Relaxed crystal structures

Hf2SnN (P63/mmc), relaxed in PBE:
{"group": "P6_3/mmc", "cell": {"a": 3.27, "c": 14.587}, "sites": [["Hf", "4f", "1/3", "2/3", 0.0858], ["Sn", "2d", "1/3", "2/3", 0.75], ["N", "2a", 0, 0, 0]]}

Hf9Zr (P-6m2), relaxed in r2SCAN:
{"group": "P-6m2", "cell": {"a": 3.203, "c": 25.307}, "sites": [["Zr", "1a", 0, 0, 0], ["Hf", "2h", "1/3", "2/3", 0.1016], ["Hf", "2g", 0, 0, 0.2008], ["Hf", "2h", "1/3", "2/3", 0.3007], ["Hf", "2g", 0, 0, 0.4003], ["Hf", "1d", "1/3", "2/3", 0.5]]}

Hf4Zr4N (P-3m1), relaxed in r2SCAN:
{"group": "P-3m1", "cell": {"a": 3.216, "c": 20.622}, "sites": [["N", "1a", 0, 0, 0], ["Hf", "2d", "1/3", "2/3", 0.0628], ["Hf", "2d", "2/3", "1/3", 0.1869], ["Zr", "2d", "1/3", "2/3", 0.3113], ["Zr", "2d", "2/3", "1/3", 0.4369]]}

Hf6Zr2N (P-3m1), relaxed in r2SCAN:
{"group": "P-3m1", "cell": {"a": 6.446, "c": 5.132}, "sites": [["N", "1a", 0, 0, 0], ["Hf", "6i", 0.164, 0.836, 0.2488], ["Zr", "2d", "1/3", "2/3", 0.7336]]}

Hf4Zr4N (P3m1), relaxed in r2SCAN:
{"group": "P3m1", "cell": {"a": 6.477, "c": 5.152}, "sites": [["N", "1a", 0, 0, 0], ["Hf", "3d", 0.165, 0.835, 0.2383], ["Zr", "3d", 0.8363, 0.1637, 0.7425], ["Hf", "1b", "1/3", "2/3", 0.7268], ["Zr", "1c", "2/3", "1/3", 0.2547]]}

Hf3Zr3N (R3), relaxed in r2SCAN:
{"group": "R3", "cell": {"a": 5.611, "c": 15.477}, "sites": [["Hf", "9b", 0.3256, -0.0002, 0.082], ["Zr", "9b", 0.6746, 0.0005, 0.9128], ["N", "3a", 0, 0, 0.0001]]}

Hf4Zr4N (P3m1), relaxed in PBE:
{"group": "P3m1", "cell": {"a": 6.478, "c": 5.164}, "sites": [["N", "1a", 0, 0, 0], ["Hf", "3d", 0.1655, 0.8345, 0.2396], ["Zr", "3d", 0.836, 0.164, 0.7432], ["Hf", "1b", "1/3", "2/3", 0.7309], ["Zr", "1c", "2/3", "1/3", 0.2527]]}
